Relaxed structures: VSi2 on GaSb(110)

The contact is strained to fit the semiconductor's face, in one or more orientations, and the learned potential PET-MAD chose the terminations. DFT then relaxed each cell, with the semiconductor's middle held.

A periodic cell with two interfaces (Ga24Sb24Si40V22), relaxed in r2SCAN:
110
Lattice="4.3361 6.1322 0 -4.3361 6.1322 0 -0.159 3.0509 39.6329" pbc="T T T"
Ga 0 6.132 1.084
Sb -2.168 7.665 1.084
Sb 2.168 7.665 1.084
Ga 0 12.264 1.084
Sb 0 4.599 3.252
Ga -2.168 9.198 3.252
Ga 2.168 9.198 3.252
Sb 0 10.731 3.252
Ga 0 6.132 5.42
Sb -2.168 7.665 5.42
Sb 2.168 7.665 5.42
Ga 0 12.264 5.42
Sb 0.002 4.584 7.571
Ga -2.167 9.185 7.6
Ga 2.169 9.185 7.6
Sb 0.002 10.716 7.571
Ga 0.011 6.162 9.684
Ga 0.011 12.294 9.684
Sb -2.155 7.696 9.809
Sb 2.182 7.696 9.809
Sb -0.09 4.81 12.017
Sb -0.091 10.942 12.018
Ga -2.127 8.689 12.307
Ga 2.209 8.689 12.307
Si -3.358 6.842 13.297
Si 0.978 6.841 13.297
V -0.034 2.827 13.909
V -2.248 4.748 13.872
V 2.088 4.749 13.872
V -0.034 8.959 13.909
Si -1.175 6.862 14.51
Si 3.161 6.862 14.51
Si -0.116 4.822 15.2
Si -2.197 8.896 15.195
Si 2.139 8.896 15.195
Si -0.116 10.955 15.2
V -3.333 6.853 15.846
V 1.003 6.853 15.846
Si -0.081 2.78 16.496
Si -2.236 4.802 16.494
Si 2.1 4.802 16.494
Si -0.081 8.912 16.496
Si -1.16 6.856 17.115
Si 3.176 6.856 17.115
V -0.079 4.803 17.835
V -2.24 8.911 17.834
V 2.096 8.911 17.834
V -0.079 10.935 17.835
Si -3.327 6.856 18.535
Si 1.009 6.855 18.535
Si -0.057 2.777 19.169
Si -2.261 4.803 19.169
Si 2.075 4.803 19.169
Si -0.057 8.91 19.169
V -1.158 6.855 19.821
V 3.178 6.855 19.821
Si -0.056 4.803 20.474
Si -2.259 8.909 20.473
Si 2.077 8.909 20.473
Si -0.056 10.935 20.474
Si -3.325 6.855 21.107
Si 1.011 6.855 21.107
V -0.077 2.778 21.808
V -2.238 4.802 21.807
V 2.098 4.803 21.807
V -0.077 8.91 21.808
Si -1.157 6.856 22.527
Si 3.179 6.856 22.527
Si -0.082 4.801 23.149
Si -2.236 8.911 23.146
Si 2.1 8.911 23.146
Si -0.082 10.933 23.149
V -3.321 6.852 23.794
V 1.015 6.852 23.795
Si -0.122 2.762 24.446
Si -0.122 8.894 24.446
Si -2.202 10.953 24.442
Si 2.134 10.953 24.442
Si -1.142 6.86 25.13
Si 3.194 6.86 25.13
V -2.285 8.956 25.73
V 2.051 8.956 25.73
V -0.07 4.747 25.769
V -0.07 10.879 25.769
Si -3.297 6.839 26.343
Si 1.039 6.839 26.343
Ga -0.196 2.55 27.331
Ga -0.196 8.682 27.331
Sb -2.229 10.938 27.619
Sb 2.107 10.938 27.619
Sb -0.166 7.685 29.827
Sb -0.166 13.817 29.827
Ga -2.331 6.152 29.953
Ga 2.005 6.152 29.953
Ga -0.159 3.04 32.035
Ga -0.159 9.172 32.035
Sb -2.328 10.702 32.064
Sb 2.009 10.702 32.063
Ga -2.327 6.117 34.213
Ga 2.009 6.117 34.213
Sb -0.159 7.65 34.213
Sb -0.159 13.782 34.213
Ga -0.159 3.051 36.381
Ga -0.159 9.183 36.381
Sb -2.327 10.716 36.381
Sb 2.009 10.716 36.381
Ga -2.327 6.117 38.549
Ga 2.009 6.117 38.549
Sb -0.159 7.65 38.549
Sb -0.159 13.782 38.549

A periodic cell with two interfaces (Ga43Sb42Si59V33), relaxed in r2SCAN:
177
Lattice="4.3361 6.1322 0 -8.6722 6.1322 0 -2.9702 4.9567 44.1355" pbc="T T T"
Ga -4.336 6.132 1.084
Ga 0 6.132 1.084
Sb -6.504 7.665 1.084
Sb -2.168 7.665 1.084
Sb 2.168 7.665 1.084
Ga -4.336 12.264 1.084
Ga -2.168 3.066 3.252
Sb -4.336 4.599 3.252
Sb 0 4.599 3.252
Ga -6.504 9.198 3.252
Ga -2.168 9.198 3.252
Sb -4.336 10.731 3.252
Ga -4.336 6.132 5.42
Ga 0 6.132 5.42
Sb -6.504 7.665 5.42
Sb -2.168 7.665 5.42
Sb 2.168 7.665 5.42
Ga -4.336 12.264 5.42
Ga -2.161 3.052 7.588
Sb -4.322 4.593 7.561
Sb -0.015 4.615 7.607
Ga -6.547 9.186 7.577
Ga -2.167 9.204 7.588
Sb -4.365 10.699 7.599
Ga -4.313 6.223 9.633
Sb -6.577 7.562 9.668
Ga -0.023 6.128 9.798
Sb 2.156 7.636 9.752
Sb -2.143 7.721 9.782
Ga -4.407 12.166 9.811
Sb -4.368 4.638 11.713
Ga -2.181 3.135 11.825
Ga -6.561 9.063 11.803
Sb 0.034 4.593 11.982
Ga -2.212 9.196 12.008
Sb -4.44 10.644 12.028
Sb -6.775 7.628 14.136
Sb -3.96 6.107 14.165
Ga -1.758 8.216 14.204
Sb 1.645 8.361 14.28
Ga 0.555 5.335 14.513
Ga -5.305 10.659 14.61
Si -1.663 5.782 15.442
Si -8.995 7.982 15.401
Si -3.078 9.981 15.425
V -5.879 5.593 16.021
V -4.808 8.317 16.033
V -3.348 4.211 16.103
V -0.137 7.531 16.114
V -7.315 9.622 16.148
V -6.272 12.415 16.155
Si -0.999 3.835 16.709
Si -3.909 12.001 16.682
Si -2.472 7.955 16.801
Si -0.901 9.624 17.3
Si 0.548 5.501 17.408
Si -4.044 6.295 17.367
Si -6.669 7.552 17.362
Si 1.731 8.333 17.413
Si -5.471 10.38 17.408
V -1.753 5.902 18.031
V -8.965 7.936 17.993
V -3.183 9.986 18.064
Si -3.332 4.187 18.676
Si -5.951 5.569 18.67
Si -0.184 7.621 18.691
Si -4.766 8.277 18.682
Si -7.387 9.645 18.697
Si -6.214 12.366 18.7
Si -1.027 3.847 19.302
Si -2.474 7.942 19.341
Si -3.907 12.034 19.298
V 0.547 5.548 20.044
V -4.053 6.238 20.03
V -6.668 7.596 20.033
V 1.73 8.289 20.042
V -0.893 9.646 20.03
V -5.486 10.335 20.045
Si -1.751 5.892 20.73
Si -8.973 7.938 20.727
Si -3.19 9.987 20.726
Si -3.328 4.209 21.367
Si -0.169 7.578 21.368
Si -4.773 8.304 21.369
Si -7.396 9.624 21.365
Si -1.613 11.671 21.366
Si -6.221 12.392 21.37
V -1.025 3.85 22.015
V -2.471 7.937 22.01
V -3.916 12.03 22.006
Si 0.54 5.574 22.675
Si -4.039 6.218 22.679
Si -6.685 7.619 22.677
Si 1.742 8.261 22.678
Si -0.906 9.66 22.676
Si -5.485 10.31 22.678
Si -1.75 5.895 23.306
Si -8.974 7.936 23.304
Si -3.196 9.985 23.297
V -3.325 4.185 24.017
V -0.177 7.604 24.012
V -4.763 8.282 24.008
V -7.405 9.648 24.01
V -1.626 11.687 24.003
V -6.213 12.364 24.008
Si -1.026 3.847 24.741
Si -2.472 7.936 24.74
Si -3.919 12.03 24.745
Si -8.124 11.7 25.345
Si -4.067 6.249 25.358
Si -6.661 7.59 25.356
Si 1.731 8.267 25.357
Si -0.901 9.63 25.356
Si -5.494 10.328 25.356
V -1.763 5.899 25.995
V -3.202 9.981 25.956
V -4.623 14.06 26.02
Si -3.285 4.131 26.629
Si -7.447 9.706 26.626
Si -0.219 7.639 26.697
Si -4.722 8.258 26.707
Si -1.671 11.699 26.666
Si -6.179 12.328 26.681
Si -2.487 8.007 27.35
Si -9.705 9.999 27.326
Si -3.929 11.948 27.397
V -4.038 6.136 27.903
V -6.709 7.703 27.898
V -8.093 11.719 27.937
V 1.706 8.254 27.958
V -0.828 9.691 28.04
V -5.562 10.24 27.998
Si -1.735 5.958 28.571
Si -4.658 14.125 28.613
Ga -1.978 11.83 29.283
Ga -6.072 12.396 29.53
Ga -0.059 7.416 29.731
Ga -4.797 7.904 29.703
Sb 1.17 10.238 29.782
Sb -7.494 9.767 29.853
Sb -2.693 9.457 30.149
Sb -5.22 12.479 32.098
Sb -0.703 6.535 32.196
Sb -5.125 6.74 32.193
Ga -2.903 11.189 32.207
Ga -2.996 5.152 32.25
Ga -7.353 10.926 32.389
Sb 1.373 9.612 34.331
Ga -5.243 14.063 34.295
Ga -5.102 8.088 34.45
Ga -0.788 8.081 34.361
Sb -2.937 9.633 34.383
Sb -7.383 9.412 34.493
Ga -2.95 4.956 36.543
Sb -0.802 6.524 36.525
Sb -5.175 12.604 36.526
Sb -5.115 6.493 36.562
Ga -7.346 11.079 36.559
Ga -2.967 11.115 36.562
Ga -5.138 8.023 38.715
Ga -0.802 8.023 38.715
Sb -7.306 9.556 38.715
Sb -2.97 9.556 38.715
Ga -5.138 14.155 38.715
Sb -7.306 15.688 38.715
Ga -2.97 4.957 40.883
Sb -5.138 6.49 40.883
Ga -7.306 11.089 40.883
Ga -2.97 11.089 40.883
Sb -9.474 12.622 40.883
Sb -5.138 12.622 40.883
Ga -5.138 8.023 43.052
Ga -0.802 8.023 43.052
Sb -7.306 9.556 43.052
Sb -2.97 9.556 43.052
Ga -5.138 14.155 43.052
Sb -7.306 15.688 43.052
